Relaxed structures from a DFT study of these cases:
- (2,4-dimethylpentadienyl)(ethylcyclopentadienyl)ruthenium adsorbed on a full inhibitor layer of trimethoxy(propyl)silane (bound by Si(nPr)(OMe)3 → SiC5H13O2* + CH3O*; 1.7 per nm²) on bare TiN(100)
- the reaction Ru(EtCp)(dmpd) → Ru(dmpd)* + EtCp* (Ru(EtCp)(dmpd) = (2,4-dimethylpentadienyl)(ethylcyclopentadienyl)ruthenium) at a full inhibitor layer of trimethoxy(propyl)silane (bound by Si(nPr)(OMe)3 → SiC5H13O2* + CH3O*; 1.7 per nm²) on bare TiN(100)
- the reaction [CH3O]* + Ru(EtCp)(dmpd) → dmpd* + [CH3O]Ru(EtCp) (Ru(EtCp)(dmpd) = (2,4-dimethylpentadienyl)(ethylcyclopentadienyl)ruthenium) at a full inhibitor layer of trimethoxy(propyl)silane (bound by Si(nPr)(OMe)3 → SiC5H13O2* + CH3O*; 1.7 per nm²) on bare TiN(100)
- the reaction Ru(EtCp)(dmpd) → Ru(EtCp)* + dmpd* (Ru(EtCp)(dmpd) = (2,4-dimethylpentadienyl)(ethylcyclopentadienyl)ruthenium) at a full inhibitor layer of trimethoxy(propyl)silane (bound by Si(nPr)(OMe)3 → SiC5H13O2* + CH3O*; 1.7 per nm²) on bare TiN(100)
- (2,4-dimethylpentadienyl)(ethylcyclopentadienyl)ruthenium adsorbed on a full inhibitor layer of trimethoxy(propyl)silane (bound by Si(nPr)(OMe)3 → SiC5H13O2* + CH3O*; 1.7 per nm²), less one molecule per cell, on bare TiN(100)
- the reaction [CH3O]* + Ru(EtCp)(dmpd) → dmpd* + [CH3O]Ru(EtCp) (Ru(EtCp)(dmpd) = (2,4-dimethylpentadienyl)(ethylcyclopentadienyl)ruthenium) at a full inhibitor layer of trimethoxy(propyl)silane (bound by Si(nPr)(OMe)3 → SiC5H13O2* + CH3O*; 1.7 per nm²), less one molecule per cell, on bare TiN(100)

They can include metastable forms and reference structures, such as a clean host or a free molecule. Learned potentials proposed many of the starting structures, and made any amorphous part.

A slab (C32H68N80O9RuSi3Ti80), relaxed in r2SCAN+rVV10 with the first 80 atoms held:
273
Lattice="13.3585 0 0 0 13.3585 0 0 0 30" pbc="T T F"
N 0 0 6
N 6.679 0 6
Ti 4.676 0.668 6
Ti 11.355 0.668 6
N 2.672 1.336 6
N 9.351 1.336 6
Ti 0.668 2.004 6
Ti 7.347 2.004 6
N 5.343 2.672 6
N 12.023 2.672 6
Ti 3.34 3.34 6
Ti 10.019 3.34 6
N 1.336 4.008 6
N 8.015 4.008 6
Ti 6.011 4.676 6
Ti 12.691 4.676 6
N 4.008 5.343 6
N 10.687 5.343 6
Ti 2.004 6.011 6
Ti 8.683 6.011 6
N 0 6.679 6
N 6.679 6.679 6
Ti 4.676 7.347 6
Ti 11.355 7.347 6
N 2.672 8.015 6
N 9.351 8.015 6
Ti 0.668 8.683 6
Ti 7.347 8.683 6
N 5.343 9.351 6
N 12.023 9.351 6
Ti 3.34 10.019 6
Ti 10.019 10.019 6
N 1.336 10.687 6
N 8.015 10.687 6
Ti 6.011 11.355 6
Ti 12.691 11.355 6
N 4.008 12.023 6
N 10.687 12.023 6
Ti 2.004 12.691 6
Ti 8.683 12.691 6
Ti 0 0 8.112
Ti 6.679 0 8.112
N 4.676 0.668 8.112
N 11.355 0.668 8.112
Ti 2.672 1.336 8.112
Ti 9.351 1.336 8.112
N 0.668 2.004 8.112
N 7.347 2.004 8.112
Ti 5.343 2.672 8.112
Ti 12.023 2.672 8.112
N 3.34 3.34 8.112
N 10.019 3.34 8.112
Ti 1.336 4.008 8.112
Ti 8.015 4.008 8.112
N 6.011 4.676 8.112
N 12.691 4.676 8.112
Ti 4.008 5.343 8.112
Ti 10.687 5.343 8.112
N 2.004 6.011 8.112
N 8.683 6.011 8.112
Ti 0 6.679 8.112
Ti 6.679 6.679 8.112
N 4.676 7.347 8.112
N 11.355 7.347 8.112
Ti 2.672 8.015 8.112
Ti 9.351 8.015 8.112
N 0.668 8.683 8.112
N 7.347 8.683 8.112
Ti 5.343 9.351 8.112
Ti 12.023 9.351 8.112
N 3.34 10.019 8.112
N 10.019 10.019 8.112
Ti 1.336 10.687 8.112
Ti 8.015 10.687 8.112
N 6.011 11.355 8.112
N 12.691 11.355 8.112
Ti 4.008 12.023 8.112
Ti 10.687 12.023 8.112
N 2.004 12.691 8.112
N 8.683 12.691 8.112
Ti 3.345 10.002 10.138
N 6.683 0.001 10.24
Ti 11.344 0.643 10.203
Ti 4.658 0.692 10.23
N 9.347 1.335 10.23
Ti 0.698 1.994 10.2
Ti 7.338 1.995 10.199
N 5.344 2.673 10.244
N 12.036 2.663 10.234
Ti 3.346 3.33 10.22
Ti 10.017 3.331 10.227
N 1.337 4.01 10.231
N 8 4.001 10.235
Ti 5.972 4.669 10.211
Ti 12.69 4.695 10.215
N 10.689 5.347 10.229
Ti 2.025 6.028 10.239
Ti 8.689 6.003 10.22
N 0.008 6.675 10.227
N 6.671 6.677 10.229
Ti 4.654 7.354 10.222
Ti 11.365 7.352 10.199
N 9.352 8.02 10.24
Ti 0.663 8.669 10.249
Ti 7.328 8.692 10.227
N 12.024 9.346 10.249
N 5.333 9.355 10.248
Ti 10.044 10.037 10.208
N 1.341 10.688 10.245
N 8.021 10.688 10.23
Ti 12.67 11.342 10.23
Ti 6.006 11.365 10.238
N 4.004 12.017 10.236
Ti 2.018 12.71 10.202
Ti 8.708 12.689 10.212
N 0.001 13.355 10.23
N 2.67 1.34 10.262
N 4.003 5.344 10.264
N 2.671 8.026 10.253
N 10.691 12.022 10.261
Ti 9.454 1.317 12.22
Ti 12.045 2.682 12.209
Ti 1.353 4.003 12.214
Ti 8.037 4.094 12.211
Ti 10.656 5.243 12.208
Ti 6.662 6.662 12.211
Ti 9.241 8.026 12.218
Ti 1.28 10.713 12.224
Ti 8.044 10.702 12.212
Ti 4.012 12.106 12.211
Ti 13.343 13.353 12.213
N 0.653 2.006 12.346
Ti 5.207 2.715 12.283
N 3.318 3.34 12.345
N 6.026 4.672 12.315
Ti 0.089 6.636 12.264
N 4.679 7.37 12.321
Ti 2.628 7.919 12.309
Ti 5.485 9.345 12.302
Ti 12.048 9.461 12.292
N 10.011 10.004 12.327
N 1.996 12.689 12.317
N 8.691 12.697 12.33
Ti 6.673 13.237 12.268
N 4.673 0.665 12.352
N 11.368 0.682 12.358
N 10.023 3.326 12.402
N 12.684 4.658 12.364
N 2.003 5.996 12.406
N 8.676 6.007 12.4
N 0.658 8.692 12.36
N 7.359 8.682 12.412
N 6.016 11.352 12.39
N 12.709 11.367 12.394
Ti 2.625 1.305 12.509
Ti 4.014 5.378 12.479
Ti 10.68 12.014 12.514
N 7.39 2.024 12.666
N 11.295 7.307 12.652
N 3.307 10.119 12.805
Si 7.061 1.854 14.318
Si 11.622 7.368 14.312
O 2.599 1.3 14.412
O 4.215 5.426 14.391
Si 3.508 9.758 14.44
O 10.586 11.944 14.416
O 6.781 0.211 14.502
O 5.616 2.622 14.545
O 13.149 6.712 14.517
H 9.791 1.016 14.595
H 5.735 6.803 14.632
O 2.7 8.312 14.568
O 11.784 8.998 14.568
O 5.145 9.45 14.564
H 8.568 7.24 14.907
H 9.441 10.304 14.921
H 0.974 11.028 14.903
H 1.94 12.493 14.856
H 4.778 0.036 15.032
H 1.803 3.097 15.045
H 6.174 5.108 14.971
H 1.092 5.214 14.986
C 5.355 5.844 15.043
H 8.59 11.875 14.951
H 0.704 1.708 15.15
H 8.708 3.413 15.141
H 12.743 4.736 15.066
H 5.784 11.925 15.15
C 9.556 11.379 15.151
C 1.761 2.01 15.252
C 0.094 5.54 15.281
H 10.364 5.518 15.299
C 5.758 12.999 15.319
H 11.136 2.94 15.44
H 6.993 9.762 15.387
C 8.368 2.432 15.505
H 2.763 6.504 15.511
C 1.665 11.65 15.494
C 9.561 1.468 15.573
H 4.15 3.589 15.573
C 10.513 6.572 15.582
C 6.008 9.399 15.689
H 12.151 10.666 15.669
C 4.896 2.823 15.768
C 9.151 7.222 15.838
C 2.618 7.549 15.769
C 12.263 9.588 15.772
C 2.931 10.851 15.841
H 13.314 9.326 15.927
H 6.102 8.371 16.042
H 11.653 1.402 16.148
H 4.407 1.9 16.074
C 10.829 2.118 16.097
H 5.165 6.019 16.117
H 9.289 8.268 16.133
H 9.292 0.606 16.189
H 1.645 7.705 16.239
H 3.711 11.536 16.188
H 9.749 11.463 16.234
H 2.047 1.872 16.307
H 0.098 5.77 16.348
H 0.021 12.707 16.438
H 5.954 13.209 16.376
H 7.966 2.607 16.51
H 5.581 3.17 16.547
H 11.08 6.528 16.525
H 3.406 7.845 16.472
H 5.625 10.026 16.5
H 8.182 5.443 16.603
H 11.67 9.239 16.625
H 2.722 10.185 16.692
C 0.926 12.163 16.722
H 2.285 4.291 16.936
C 8.366 6.476 16.91
H 10.672 2.534 17.097
H 0.605 3.579 17.129
H 7.397 6.94 17.108
H 1.56 12.844 17.296
H 0.634 11.342 17.385
H 3.396 5.571 17.55
C 2.666 4.807 17.805
H 8.923 6.449 17.85
H 0.024 7.623 17.853
H 12.393 3.858 17.98
C 0.115 3.786 18.07
C 0.287 7.252 18.832
C 2.94 4.12 19.028
H 2.415 7.912 19.091
Ru 1.131 5.29 19.241
C 0.582 3.202 19.285
H 4.996 3.656 19.405
H 4.608 5.365 19.546
H 11.759 6.271 19.544
C 1.54 7.43 19.505
C 1.956 3.303 19.659
C 12.78 6.564 19.743
C 4.235 4.361 19.756
H 12.824 1.533 20.026
H 12.006 3.081 20.199
C 12.978 2.59 20.265
H 2.217 2.911 20.64
H 4.138 4.241 20.837
C 1.446 6.882 20.82
C 0.132 6.344 20.957
H 13.336 2.659 21.294
H 3.493 6.862 21.364
H 13.1 5.842 21.83
C 2.52 6.919 21.861
H 2.375 4.838 22.435
H 2.494 7.897 22.358
C 2.405 5.82 22.91
H 1.496 5.931 23.503
H 3.252 5.847 23.597

A slab (C32H68N80O9RuSi3Ti80), relaxed in r2SCAN+rVV10 with the first 80 atoms held:
273
Lattice="13.3585 0 0 0 13.3585 0 0 0 30" pbc="T T F"
N 0 0 6
N 6.679 0 6
Ti 4.676 0.668 6
Ti 11.355 0.668 6
N 2.672 1.336 6
N 9.351 1.336 6
Ti 0.668 2.004 6
Ti 7.347 2.004 6
N 5.343 2.672 6
N 12.023 2.672 6
Ti 3.34 3.34 6
Ti 10.019 3.34 6
N 1.336 4.008 6
N 8.015 4.008 6
Ti 6.011 4.676 6
Ti 12.691 4.676 6
N 4.008 5.343 6
N 10.687 5.343 6
Ti 2.004 6.011 6
Ti 8.683 6.011 6
N 0 6.679 6
N 6.679 6.679 6
Ti 4.676 7.347 6
Ti 11.355 7.347 6
N 2.672 8.015 6
N 9.351 8.015 6
Ti 0.668 8.683 6
Ti 7.347 8.683 6
N 5.343 9.351 6
N 12.023 9.351 6
Ti 3.34 10.019 6
Ti 10.019 10.019 6
N 1.336 10.687 6
N 8.015 10.687 6
Ti 6.011 11.355 6
Ti 12.691 11.355 6
N 4.008 12.023 6
N 10.687 12.023 6
Ti 2.004 12.691 6
Ti 8.683 12.691 6
Ti 0 0 8.112
Ti 6.679 0 8.112
N 4.676 0.668 8.112
N 11.355 0.668 8.112
Ti 2.672 1.336 8.112
Ti 9.351 1.336 8.112
N 0.668 2.004 8.112
N 7.347 2.004 8.112
Ti 5.343 2.672 8.112
Ti 12.023 2.672 8.112
N 3.34 3.34 8.112
N 10.019 3.34 8.112
Ti 1.336 4.008 8.112
Ti 8.015 4.008 8.112
N 6.011 4.676 8.112
N 12.691 4.676 8.112
Ti 4.008 5.343 8.112
Ti 10.687 5.343 8.112
N 2.004 6.011 8.112
N 8.683 6.011 8.112
Ti 0 6.679 8.112
Ti 6.679 6.679 8.112
N 4.676 7.347 8.112
N 11.355 7.347 8.112
Ti 2.672 8.015 8.112
Ti 9.351 8.015 8.112
N 0.668 8.683 8.112
N 7.347 8.683 8.112
Ti 5.343 9.351 8.112
Ti 12.023 9.351 8.112
N 3.34 10.019 8.112
N 10.019 10.019 8.112
Ti 1.336 10.687 8.112
Ti 8.015 10.687 8.112
N 6.011 11.355 8.112
N 12.691 11.355 8.112
Ti 4.008 12.023 8.112
Ti 10.687 12.023 8.112
N 2.004 12.691 8.112
N 8.683 12.691 8.112
N 6.684 0.003 10.24
Ti 11.345 0.646 10.204
Ti 4.657 0.695 10.231
N 9.347 1.336 10.229
Ti 0.697 1.992 10.202
Ti 7.339 1.995 10.201
N 5.345 2.674 10.243
N 12.037 2.664 10.232
Ti 3.348 3.329 10.22
Ti 10.019 3.332 10.226
N 1.337 4.009 10.231
N 8.001 4.002 10.234
Ti 5.973 4.671 10.212
Ti 12.689 4.694 10.218
N 10.689 5.348 10.232
Ti 2.024 6.025 10.237
Ti 8.69 6.005 10.222
N 0.005 6.673 10.229
N 6.673 6.677 10.228
Ti 4.658 7.351 10.217
Ti 11.364 7.352 10.186
N 2.669 8.021 10.245
N 9.355 8.02 10.241
Ti 0.657 8.664 10.243
Ti 7.334 8.69 10.228
N 12.021 9.345 10.243
N 5.339 9.354 10.241
Ti 3.343 10.005 10.184
Ti 10.043 10.036 10.209
N 1.335 10.69 10.238
N 8.022 10.688 10.229
Ti 12.666 11.343 10.227
Ti 6.009 11.369 10.233
N 4.005 12.022 10.229
Ti 2.017 12.715 10.202
Ti 8.71 12.689 10.212
N 0 13.355 10.232
N 2.67 1.342 10.264
N 4.003 5.343 10.263
N 10.689 12.023 10.261
Ti 9.454 1.319 12.218
Ti 12.047 2.684 12.208
Ti 1.355 4.003 12.214
Ti 8.038 4.096 12.21
Ti 10.657 5.248 12.213
Ti 6.663 6.662 12.211
Ti 9.245 8.023 12.223
Ti 1.267 10.711 12.205
Ti 8.045 10.699 12.212
Ti 4.011 12.119 12.2
Ti 13.343 13.352 12.218
N 0.656 2.005 12.35
Ti 5.207 2.715 12.281
N 3.32 3.343 12.343
N 6.026 4.674 12.32
Ti 0.088 6.631 12.267
N 4.681 7.369 12.317
Ti 2.629 7.917 12.29
Ti 5.483 9.349 12.283
Ti 12.041 9.458 12.287
N 10.011 10.004 12.328
N 1.993 12.681 12.338
N 8.689 12.697 12.331
Ti 6.677 13.238 12.266
N 4.673 0.669 12.354
N 11.369 0.683 12.359
N 10.023 3.329 12.396
N 12.685 4.658 12.37
N 2.001 5.993 12.403
N 8.677 6.007 12.401
N 0.656 8.691 12.356
N 7.36 8.682 12.416
N 6.015 11.357 12.379
N 12.705 11.364 12.393
Ti 2.625 1.311 12.526
Ti 4.012 5.379 12.477
Ti 10.678 12.015 12.517
N 7.391 2.023 12.661
N 11.293 7.306 12.69
N 3.322 10.075 12.679
Si 7.061 1.86 14.313
Si 11.659 7.405 14.34
Si 3.47 9.819 14.344
O 2.587 1.271 14.424
O 4.194 5.461 14.393
O 10.593 11.951 14.413
O 6.801 0.215 14.514
O 5.601 2.603 14.522
O 13.172 6.715 14.543
O 11.858 9.044 14.542
O 5.105 9.555 14.549
H 9.706 0.975 14.566
H 5.731 6.819 14.64
O 2.695 8.371 14.563
H 8.631 7.286 14.852
H 9.35 10.363 14.857
H 0.836 2.185 15.041
H 11.07 3.027 14.967
H 6.146 5.121 14.984
H 1.085 5.187 15.017
C 5.335 5.865 15.049
H 4.808 0.124 15.087
H 8.657 3.469 15.122
H 12.722 4.76 15.132
H 5.731 11.96 15.137
H 8.643 11.983 15.096
H 3.169 12.113 15.128
H 0.857 0.418 15.184
C 9.574 11.399 15.174
C 1.49 1.325 15.267
C 0.098 5.545 15.32
H 6.873 8.84 15.26
H 1.724 11.193 15.318
C 5.77 13.03 15.339
H 10.417 5.594 15.4
C 9.599 1.55 15.501
C 8.366 2.471 15.486
H 4.076 3.561 15.461
H 2.777 6.582 15.543
H 0.296 9.471 15.469
H 12.41 10.767 15.465
C 2.809 11.138 15.485
C 10.543 6.662 15.636
C 12.59 9.697 15.575
C 4.852 2.848 15.718
C 5.958 9.284 15.652
H 11.751 1.59 15.752
C 10.906 2.281 15.754
C 9.167 7.306 15.812
C 2.576 7.627 15.773
H 4.394 1.928 16.081
H 5.143 6.048 16.122
H 9.285 8.361 16.079
H 9.451 0.762 16.245
H 1.566 7.746 16.171
H 6.213 10.208 16.178
H 9.856 11.359 16.24
H 1.802 1.408 16.319
H 0.124 5.789 16.386
H 5.492 8.586 16.353
H 6.001 13.199 16.397
H 7.983 2.626 16.501
H 5.51 3.277 16.478
H 3.301 7.975 16.515
H 8.164 5.545 16.58
H 11.084 6.675 16.594
H 12.241 9.363 16.559
H 10.891 2.812 16.71
H 2.042 3.907 16.781
C 8.324 6.589 16.861
H 7.343 7.053 16.981
C 3.085 11.005 16.99
H 0.341 3.404 17.246
H 3.373 5.044 17.204
H 4.157 10.854 17.164
H 2.587 10.11 17.38
H 3.143 13.126 17.437
C 2.634 4.34 17.575
H 1.552 12.403 17.627
H 8.824 6.598 17.834
C 2.62 12.227 17.775
C 0.073 3.584 18.278
H 12.368 3.77 18.415
H 4.421 6.752 18.385
H 1.885 7.659 18.412
C 3.055 3.556 18.692
H 5.046 2.769 18.798
H 2.801 12.11 18.846
H 4.966 4.525 18.873
H 4.155 8.409 18.929
H 12.731 6.908 18.952
C 4.471 3.61 19.201
C 4.565 7.439 19.222
C 0.694 2.866 19.343
Ru 1.464 4.878 19.315
C 1.572 7.098 19.278
H 5.637 7.567 19.376
C 2.115 2.8 19.456
C 0.239 6.7 19.562
H 12.973 1.248 20.242
H 4.518 3.555 20.29
C 2.43 6.624 20.321
H 2.503 2.318 20.351
C 13.235 2.287 20.466
C 3.891 6.916 20.485
H 12.302 2.838 20.583
C 0.25 5.967 20.79
H 4.4 6.012 20.833
H 12.748 5.543 21.284
C 1.601 5.918 21.253
H 4.012 7.655 21.286
H 0.413 2.303 21.416
H 1.941 5.465 22.173

A slab (C32H68N80O9RuSi3Ti80), relaxed in r2SCAN+rVV10 with the first 80 atoms held:
273
Lattice="13.3585 0 0 0 13.3585 0 0 0 30" pbc="T T F"
N 0 0 6
N 6.679 0 6
Ti 4.676 0.668 6
Ti 11.355 0.668 6
N 2.672 1.336 6
N 9.351 1.336 6
Ti 0.668 2.004 6
Ti 7.347 2.004 6
N 5.343 2.672 6
N 12.023 2.672 6
Ti 3.34 3.34 6
Ti 10.019 3.34 6
N 1.336 4.008 6
N 8.015 4.008 6
Ti 6.011 4.676 6
Ti 12.691 4.676 6
N 4.008 5.343 6
N 10.687 5.343 6
Ti 2.004 6.011 6
Ti 8.683 6.011 6
N 0 6.679 6
N 6.679 6.679 6
Ti 4.676 7.347 6
Ti 11.355 7.347 6
N 2.672 8.015 6
N 9.351 8.015 6
Ti 0.668 8.683 6
Ti 7.347 8.683 6
N 5.343 9.351 6
N 12.023 9.351 6
Ti 3.34 10.019 6
Ti 10.019 10.019 6
N 1.336 10.687 6
N 8.015 10.687 6
Ti 6.011 11.355 6
Ti 12.691 11.355 6
N 4.008 12.023 6
N 10.687 12.023 6
Ti 2.004 12.691 6
Ti 8.683 12.691 6
Ti 0 0 8.112
Ti 6.679 0 8.112
N 4.676 0.668 8.112
N 11.355 0.668 8.112
Ti 2.672 1.336 8.112
Ti 9.351 1.336 8.112
N 0.668 2.004 8.112
N 7.347 2.004 8.112
Ti 5.343 2.672 8.112
Ti 12.023 2.672 8.112
N 3.34 3.34 8.112
N 10.019 3.34 8.112
Ti 1.336 4.008 8.112
Ti 8.015 4.008 8.112
N 6.011 4.676 8.112
N 12.691 4.676 8.112
Ti 4.008 5.343 8.112
Ti 10.687 5.343 8.112
N 2.004 6.011 8.112
N 8.683 6.011 8.112
Ti 0 6.679 8.112
Ti 6.679 6.679 8.112
N 4.676 7.347 8.112
N 11.355 7.347 8.112
Ti 2.672 8.015 8.112
Ti 9.351 8.015 8.112
N 0.668 8.683 8.112
N 7.347 8.683 8.112
Ti 5.343 9.351 8.112
Ti 12.023 9.351 8.112
N 3.34 10.019 8.112
N 10.019 10.019 8.112
Ti 1.336 10.687 8.112
Ti 8.015 10.687 8.112
N 6.011 11.355 8.112
N 12.691 11.355 8.112
Ti 4.008 12.023 8.112
Ti 10.687 12.023 8.112
N 2.004 12.691 8.112
N 8.683 12.691 8.112
Ti 3.346 10.004 10.107
Ti 4.665 0.676 10.228
Ti 11.364 0.662 10.206
N 9.346 1.333 10.232
Ti 0.668 2.01 10.213
Ti 7.325 1.999 10.2
N 5.34 2.668 10.244
Ti 3.351 3.332 10.212
Ti 10.042 3.325 10.211
N 1.343 4.022 10.238
N 8.006 3.998 10.235
Ti 5.969 4.672 10.194
Ti 12.687 4.664 10.226
N 10.694 5.346 10.227
Ti 2.023 6.046 10.244
Ti 8.69 6.002 10.219
N 6.67 6.679 10.223
Ti 4.654 7.361 10.222
Ti 11.375 7.352 10.226
N 9.348 8.019 10.227
Ti 7.317 8.695 10.218
N 12.03 9.347 10.236
N 5.328 9.358 10.245
Ti 10.042 10.029 10.198
N 8.014 10.688 10.221
Ti 12.675 11.339 10.227
Ti 5.995 11.364 10.243
N 3.997 12.014 10.249
Ti 2.004 12.703 10.215
Ti 8.696 12.685 10.196
N 2.671 1.336 10.25
N 12.031 2.663 10.272
N 4.004 5.352 10.263
N 0.011 6.675 10.252
N 2.676 8.036 10.276
Ti 0.677 8.681 10.26
N 1.347 10.688 10.259
N 10.687 12.023 10.252
N 0 13.355 10.262
N 6.678 13.357 10.254
Ti 9.426 1.314 12.203
N 0.709 2.041 12.237
Ti 1.385 4.071 12.224
Ti 8.027 4.097 12.203
Ti 10.664 5.242 12.203
Ti 6.667 6.666 12.205
Ti 9.235 8.022 12.197
Ti 8.028 10.704 12.203
Ti 4.003 12.064 12.25
N 11.309 0.646 12.3
N 4.659 0.653 12.342
Ti 5.213 2.708 12.298
N 3.328 3.354 12.341
N 6.035 4.667 12.269
N 12.682 4.667 12.344
Ti 0.086 6.658 12.298
N 4.688 7.381 12.312
Ti 5.476 9.35 12.327
Ti 12.054 9.46 12.275
N 10 9.997 12.293
Ti 1.328 10.695 12.267
N 1.994 12.68 12.323
N 8.672 12.697 12.286
Ti 6.664 13.25 12.295
Ti 13.308 13.314 12.321
Ti 2.64 1.301 12.428
N 10.019 3.326 12.354
N 2.022 6.025 12.427
N 8.677 6.003 12.388
Ti 2.657 7.946 12.358
N 0.675 8.691 12.394
N 7.354 8.684 12.384
N 6.014 11.355 12.399
N 12.703 11.355 12.389
Ti 12.073 2.659 12.46
Ti 4.041 5.38 12.504
Ti 10.638 12.008 12.482
N 11.294 7.323 12.596
N 7.392 2.04 12.679
N 3.295 10.156 13.082
Ru 0.362 1.755 14.228
O 4.41 5.415 14.334
Si 11.498 7.49 14.278
O 2.476 1.254 14.386
Si 7.068 1.947 14.357
O 10.388 11.923 14.362
O 6.932 0.291 14.546
O 5.545 2.589 14.469
O 11.807 9.111 14.451
O 5.353 9.344 14.51
H 11.592 3.557 14.628
H 5.959 6.749 14.619
O 12.916 6.675 14.556
H 8.39 11.445 14.579
H 6.393 5.019 14.719
Si 3.701 9.674 14.657
O 2.925 8.214 14.819
H 2.568 12.604 14.839
H 12.291 12.879 14.773
C 11.926 2.548 14.927
H 9.171 7.058 14.862
H 4.071 0.164 15.027
H 9.084 3.135 15.05
C 5.602 5.748 14.951
H 7.271 8.836 14.979
H 9.548 10.144 14.977
C 9.39 11.234 15.017
H 11.088 1.861 15.065
C 2.984 0.21 15.157
H 0.632 12.678 15.2
C 13.14 0.013 15.266
H 0.155 9.939 15.267
H 3.854 3.316 15.389
H 0.385 4.404 15.385
C 10.125 6.911 15.391
H 12.013 10.883 15.429
H 5.916 12.093 15.379
H 10.213 5.816 15.475
C 6.387 9.231 15.482
C 12.441 9.887 15.473
C 8.208 2.749 15.59
C 4.784 2.849 15.685
C 0.326 6.943 15.736
H 0.757 7.936 15.672
C 6.491 12.955 15.714
H 1.118 6.208 15.791
H 3.161 6.398 15.782
H 6.626 10.206 15.91
C 12.955 2.528 15.993
H 7.687 3.631 15.989
H 5.491 5.781 16.044
C 3.257 7.454 16.002
H 9.328 11.53 16.076
H 2.749 0.359 16.219
H 4.585 1.915 16.199
H 4.083 11.543 16.226
H 5.862 0.228 16.344
H 5.344 3.508 16.348
C 0.284 3.819 16.303
H 4.291 7.633 16.296
H 6.1 8.55 16.286
C 3.595 10.567 16.297
H 7.352 12.623 16.292
H 9.239 1.016 16.389
H 1.588 11.358 16.432
H 12.277 9.439 16.455
H 13.056 6.847 16.625
C 12.775 0.263 16.706
H 1.275 3.661 16.732
H 9.874 8.611 16.703
C 8.691 1.887 16.768
C 10.013 7.528 16.792
H 2.608 7.745 16.83
H 4.26 9.976 16.947
H 13.063 4.426 17.017
H 7.916 7.026 17.042
C 2.258 10.727 17.021
C 12.776 1.545 17.075
H 1.763 9.754 17.111
H 10.44 3.09 17.183
H 7.827 1.508 17.323
H 10.946 7.386 17.349
H 11.356 12.122 17.265
C 8.864 6.91 17.576
H 13.019 11.652 17.568
C 12.331 12.501 17.593
C 9.575 2.687 17.714
H 9.028 5.839 17.709
H 2.561 5.259 17.757
H 12.564 1.872 18.092
H 9.012 3.515 18.147
C 3.405 4.709 18.152
H 2.593 2.627 18.31
H 2.887 12.332 18.335
C 2.443 11.336 18.406
H 9.945 2.068 18.533
C 3.417 3.317 18.454
C 4.649 5.241 18.509
H 4.939 6.286 18.471
H 8.754 7.357 18.565
H 12.231 12.832 18.628
H 1.496 11.436 18.937
C 4.669 3.005 18.998
C 5.443 4.187 19.043
H 3.106 10.717 19.015
H 7.43 4.978 19.097
H 4.99 2.036 19.362
C 6.775 4.336 19.699
H 7.265 3.358 19.76
C 6.681 4.933 21.109
H 6.22 5.922 21.075
H 7.667 5.027 21.571
H 6.059 4.303 21.746
